Relaxed point defects in GeS2 (P21/c)

Each is one defect in a periodic cell, named by the atoms that it adds and removes. Nearby atoms may have rearranged, and its site needn't be the most stable one. Unless it was free, the lattice is the bulk crystal's, which may come from another functional.

S in place of one Ge atom (Ge31S65, charge +1, atomic moments summing to 0.7 μB), loosely relaxed in r2SCAN+rVV10:
96
Lattice="6.5523 0 11.4484 6.886 0 -11.4385 0 16.1224 0" pbc="T T T"
S 7.349 5.337 -10.288
S 8.006 10.949 -9.052
Ge 5.684 4.934 -8.856
Ge 5.812 10.534 -8.944
Ge 8.023 13.054 -8.323
Ge 7.932 2.492 -8.204
S 5.726 2.843 -8.117
S 9.041 4.193 -7.242
S 8.379 0.606 -7.098
S 5.623 6.302 -7.103
S 5.023 9.886 -6.946
S 6.347 13.4 -6.887
S 3.953 2.688 -4.623
S 7.286 2.75 -4.618
S 10.677 2.727 -4.592
S 5.309 15.525 -4.37
S 8.066 9.686 -4.346
S 4.564 11.957 -4.208
S 8.765 6.463 -4.13
S 11.174 8.553 -3.631
S 4.473 8.454 -3.521
Ge 2.275 8.065 -3.396
S 7.898 13.181 -3.394
Ge 5.695 13.638 -3.251
Ge 2.257 2.421 -3.198
Ge 8.958 2.405 -3.217
Ge 5.601 3.091 -3.198
S 9.147 8.264 -3.241
Ge 4.506 10.465 -2.574
Ge 7.891 11.137 -2.561
S 5.608 5.209 -2.507
Ge 11.267 10.588 -2.524
Ge 4.497 0.029 -2.367
Ge 11.18 0.029 -2.352
S 2.295 0.387 -2.284
S 8.972 0.359 -2.335
Ge 7.771 5.584 -2.194
S 2.252 3.909 -1.553
S 8.954 3.837 -1.514
S 5.588 1.75 -1.426
S 12.254 1.733 -1.374
S 1.509 7.453 -1.382
S 6.226 10.675 -1.181
S 4.955 14.278 -1.242
S 11.625 14.279 -1.225
S 2.825 10.741 -1.147
S 9.534 10.682 -1.137
S 7.94 7.176 -0.698
S 10.609 5.321 1.133
S 3.866 5.406 1.133
S 8.538 1.834 1.213
S 1.847 1.891 1.23
S 7.189 5.263 1.155
S 11.959 8.641 1.383
S 5.188 8.658 1.393
S 1.176 14.426 1.369
S 7.894 14.377 1.384
S 4.503 12.207 1.524
S 11.193 12.187 1.549
S 4.487 15.739 2.229
Ge 2.289 0.005 2.328
S 11.183 15.725 2.273
Ge 8.983 16.091 2.343
S 7.83 10.918 2.431
Ge 8.913 5.62 2.533
Ge 2.153 5.661 2.538
Ge 5.631 10.544 2.509
Ge 5.471 4.97 2.596
Ge 7.852 13.026 3.147
Ge 7.721 2.463 3.2
Ge 4.487 13.712 3.152
Ge 11.192 13.691 3.181
S 5.515 2.853 3.265
S 8.909 7.665 3.405
Ge 11.12 8.024 3.367
Ge 4.362 8.056 3.385
S 2.164 7.689 3.462
S 8.831 4.145 4.177
S 8.146 0.59 4.332
S 5.47 6.342 4.336
S 4.812 9.927 4.503
S 6.169 13.41 4.562
S 9.486 13.441 4.591
S 2.776 13.455 4.558
S 7.096 2.713 6.877
S 8.395 6.197 6.932
S 7.683 9.765 7.122
S 5.143 15.556 7.092
S 4.384 12.02 7.254
S 7.744 13.251 8.128
Ge 5.558 13.684 8.219
Ge 5.424 3.092 8.307
Ge 7.64 5.565 8.948
Ge 7.739 11.156 8.863
S 5.444 5.185 9.061
S 6.067 10.773 10.306

Ge in place of one S atom (Ge33S63, charge -2), relaxed in r2SCAN+rVV10:
96
Lattice="6.5523 0 11.4484 6.886 0 -11.4385 0 16.1224 0" pbc="T T T"
S 7.282 5.268 -10.296
S 8.139 10.938 -9.025
Ge 5.591 4.934 -8.858
Ge 5.955 10.467 -8.862
Ge 8.11 13.037 -8.28
Ge 7.821 2.487 -8.229
S 5.61 2.812 -8.181
S 8.937 4.159 -7.246
S 8.269 0.606 -7.101
S 5.725 6.223 -7.043
S 6.4 13.366 -6.887
S 5.251 9.861 -6.827
S 3.916 2.678 -4.634
S 10.556 2.686 -4.477
S 7.28 2.88 -4.533
S 8.574 6.241 -4.491
S 7.993 9.841 -4.324
S 5.328 15.544 -4.326
S 4.605 12.007 -4.147
Ge 2.351 8.055 -3.394
Ge 9.033 8.093 -3.367
S 11.239 8.445 -3.393
S 4.558 8.464 -3.426
S 7.929 13.25 -3.267
Ge 2.189 2.424 -3.244
Ge 5.54 3.157 -3.2
Ge 5.736 13.677 -3.171
Ge 8.859 2.357 -2.981
Ge 7.74 5.616 -2.493
Ge 4.566 10.5 -2.519
Ge 11.276 10.491 -2.5
Ge 7.944 11.149 -2.534
Ge 4.454 0.074 -2.359
S 5.528 5.252 -2.445
S 2.25 0.383 -2.317
Ge 11.089 16.087 -2.213
Ge 8.608 0.112 -1.832
S 2.238 3.902 -1.586
S 8.867 4.043 -1.452
S 12.388 1.684 -1.376
S 5.502 1.81 -1.408
S 1.507 7.439 -1.413
S 8.141 7.537 -1.397
S 4.917 14.342 -1.198
S 2.855 10.763 -1.126
S 6.255 10.797 -1.114
S 9.573 10.762 -1.08
S 11.878 14.229 -1.11
S 9.055 1.255 0.158
S 1.791 1.867 1.228
S 3.814 5.483 1.194
S 10.503 5.493 1.221
S 8.05 14.023 1.191
S 7.085 5.787 1.39
S 1.281 14.383 1.393
S 12.042 8.571 1.51
S 5.025 8.724 1.474
S 11.279 12.036 1.595
S 4.515 12.299 1.596
Ge 9.068 15.942 1.826
S 11.29 15.578 2.134
Ge 2.279 0.024 2.368
S 4.495 15.855 2.374
Ge 7.756 2.744 2.468
Ge 2.067 5.647 2.547
Ge 5.518 10.571 2.612
S 7.735 10.81 2.609
Ge 5.426 5.042 2.706
Ge 8.856 5.728 2.75
Ge 7.893 12.973 3.13
Ge 11.252 13.625 3.146
Ge 4.532 13.801 3.231
S 5.541 2.991 3.383
S 1.985 7.7 3.441
Ge 11.234 7.999 3.531
Ge 4.186 8.087 3.459
S 8.134 0.686 3.6
S 9.038 7.763 3.693
S 8.859 4.111 4.172
S 5.218 6.399 4.485
S 4.613 9.978 4.572
S 9.55 13.371 4.556
S 2.824 13.488 4.634
S 6.273 13.546 4.562
S 7.049 2.707 6.819
S 8.467 6.195 6.923
S 7.841 9.782 7.093
S 5.078 15.493 7.163
S 4.409 11.996 7.33
S 7.783 13.21 8.073
Ge 5.39 3.009 8.307
Ge 5.589 13.67 8.284
Ge 7.619 5.551 8.905
Ge 7.776 11.141 8.853
S 5.437 5.154 8.993
S 6.128 10.713 10.296

Ge in place of one S atom (Ge33S63, charge -1, atomic moments summing to 0.7 μB), loosely relaxed in r2SCAN+rVV10:
96
Lattice="6.5523 0 11.4484 6.886 0 -11.4385 0 16.1224 0" pbc="T T T"
S 7.33 5.291 -10.317
S 8.104 10.909 -8.98
Ge 5.642 4.927 -8.896
Ge 5.915 10.466 -8.848
Ge 7.869 2.47 -8.255
Ge 8.093 13.017 -8.263
S 5.662 2.816 -8.197
S 9.013 4.132 -7.282
S 8.297 0.592 -7.122
S 5.678 6.213 -7.079
S 6.395 13.366 -6.855
S 5.151 9.83 -6.839
S 3.915 2.694 -4.634
S 7.284 2.85 -4.503
S 8.537 6.291 -4.52
S 10.555 2.631 -4.427
S 7.994 9.906 -4.336
S 5.337 15.573 -4.311
S 4.615 12.024 -4.167
Ge 2.347 8.073 -3.407
Ge 9.012 8.141 -3.388
S 4.554 8.476 -3.441
S 11.224 8.457 -3.395
S 7.937 13.308 -3.257
Ge 2.191 2.424 -3.243
Ge 5.534 3.16 -3.186
Ge 5.734 13.691 -3.175
Ge 8.852 2.372 -2.936
Ge 7.725 5.66 -2.521
Ge 4.568 10.517 -2.539
Ge 11.274 10.497 -2.489
Ge 7.957 11.199 -2.533
S 5.522 5.255 -2.429
Ge 4.443 0.07 -2.345
S 2.241 0.384 -2.323
Ge 11.063 16.1 -2.043
Ge 8.56 0.22 -1.617
S 2.238 3.909 -1.594
S 8.918 4.115 -1.494
S 5.462 1.826 -1.386
S 1.509 7.446 -1.428
S 8.114 7.576 -1.421
S 12.394 1.715 -1.295
S 4.902 14.333 -1.198
S 2.854 10.783 -1.15
S 6.255 10.827 -1.132
S 9.572 10.781 -1.072
S 11.874 14.211 -1.033
S 8.96 1.449 0.43
S 3.831 5.476 1.115
S 10.577 5.45 1.129
S 1.801 1.835 1.194
S 7.144 5.557 1.201
S 8.04 14.098 1.224
S 5.111 8.702 1.443
S 1.24 14.343 1.393
S 12.026 8.585 1.482
S 11.253 12.057 1.621
S 4.525 12.257 1.59
Ge 9.093 15.953 1.941
S 11.297 15.609 2.188
S 4.475 15.794 2.296
Ge 2.263 16.106 2.335
Ge 2.118 5.636 2.526
Ge 5.457 5.034 2.575
Ge 8.888 5.687 2.578
Ge 5.571 10.555 2.597
S 7.783 10.846 2.594
Ge 7.711 2.595 2.679
S 5.501 2.924 3.209
Ge 7.892 12.998 3.151
Ge 11.252 13.627 3.185
Ge 4.519 13.767 3.215
Ge 4.268 8.062 3.422
S 2.069 7.671 3.45
Ge 11.189 7.983 3.475
S 8.979 7.688 3.564
S 8.134 0.64 3.765
S 8.887 4.054 4.042
S 5.351 6.344 4.377
S 4.688 9.933 4.562
S 9.532 13.441 4.583
S 2.822 13.474 4.63
S 6.253 13.552 4.568
S 7.028 2.685 6.843
S 8.46 6.206 6.908
S 7.829 9.8 7.083
S 4.39 12.011 7.347
S 4.929 15.523 7.286
S 7.742 13.245 8.08
Ge 5.543 13.682 8.337
Ge 5.386 3 8.355
Ge 7.763 11.164 8.841
Ge 7.621 5.558 8.894
S 5.438 5.158 8.994
S 6.131 10.716 10.299

One interstitial Cl atom (ClGe32S64, charge -1), loosely relaxed in r2SCAN+rVV10:
97
Lattice="6.5523 0 11.4484 6.886 0 -11.4385 0 16.1224 0" pbc="T T T"
S 7.282 5.307 -10.354
Ge 5.586 4.921 -8.953
S 7.955 10.911 -9.019
Ge 5.771 10.517 -8.938
Ge 7.747 2.444 -8.161
S 5.537 2.836 -8.218
Ge 8.054 12.98 -8.165
S 8.813 4.206 -7.214
S 5.552 6.285 -7.194
S 8.129 0.572 -7.084
S 4.938 9.836 -6.971
S 6.31 13.379 -6.837
S 9.595 13.039 -6.578
S 3.967 2.804 -4.783
S 7.288 2.674 -4.65
S 10.684 2.653 -4.645
S 8.706 6.22 -4.492
S 5.372 15.501 -4.461
S 8.055 9.765 -4.297
S 4.687 11.849 -4.281
Ge 2.275 2.412 -3.391
S 4.586 8.42 -3.379
S 8.013 13.22 -3.387
Ge 5.799 13.596 -3.393
Ge 5.583 3.085 -3.287
Ge 2.383 8.066 -3.337
Ge 9.126 8.062 -3.317
S 11.33 8.419 -3.304
Ge 8.971 2.386 -3.248
S 2.239 0.306 -2.725
Ge 7.999 11.162 -2.567
S 5.626 5.184 -2.521
Ge 7.821 5.557 -2.541
Ge 4.616 10.49 -2.54
Ge 4.442 16.06 -2.459
Ge 11.34 10.457 -2.403
Ge 11.204 0.019 -2.331
S 8.997 0.361 -2.31
S 2.232 3.808 -1.652
S 8.936 3.863 -1.595
S 5.412 1.757 -1.537
S 12.304 1.752 -1.428
S 1.548 7.386 -1.372
S 8.224 7.422 -1.368
S 4.959 14.157 -1.424
S 9.588 10.75 -1.064
S 2.943 10.759 -1.086
S 6.309 10.813 -1.145
S 11.656 14.305 -1.148
Cl 3.871 16.048 0.391
S 7.09 5.327 1.049
S 10.523 5.361 1.032
S 3.772 5.348 1.096
S 8.464 1.778 1.215
S 11.904 8.655 1.339
S 5.099 8.778 1.336
S 1.865 1.939 1.38
S 7.759 14.362 1.517
S 11.162 12.192 1.584
S 1.499 14.319 1.564
S 4.524 12.415 1.722
S 11.125 15.71 2.313
Ge 2.487 0.056 2.423
Ge 8.803 5.63 2.419
Ge 8.918 16.062 2.397
Ge 5.434 4.963 2.504
Ge 2.067 5.595 2.517
Ge 5.572 10.607 2.547
S 7.791 10.899 2.47
Ge 7.65 2.461 3.186
S 5.451 2.862 3.232
Ge 11.169 13.677 3.227
S 8.828 7.669 3.317
Ge 11.036 8.005 3.299
Ge 4.292 8.056 3.3
Ge 7.817 12.981 3.257
S 2.099 7.659 3.379
S 4.482 15.817 3.467
Ge 4.45 13.632 3.605
S 8.764 4.181 4.092
S 5.434 6.357 4.233
S 8.121 0.629 4.377
S 4.753 9.871 4.504
S 9.481 13.425 4.656
S 6.239 13.136 4.832
S 7.073 2.796 6.75
S 8.479 6.237 6.924
S 5.173 15.476 7.147
S 7.837 9.797 7.191
S 4.516 11.924 7.383
Ge 5.431 3.086 8.234
S 7.815 13.256 8.274
Ge 5.614 13.636 8.326
Ge 7.673 5.53 8.896
S 5.462 5.184 8.971
Ge 7.826 11.146 8.96
S 6.167 10.754 10.405
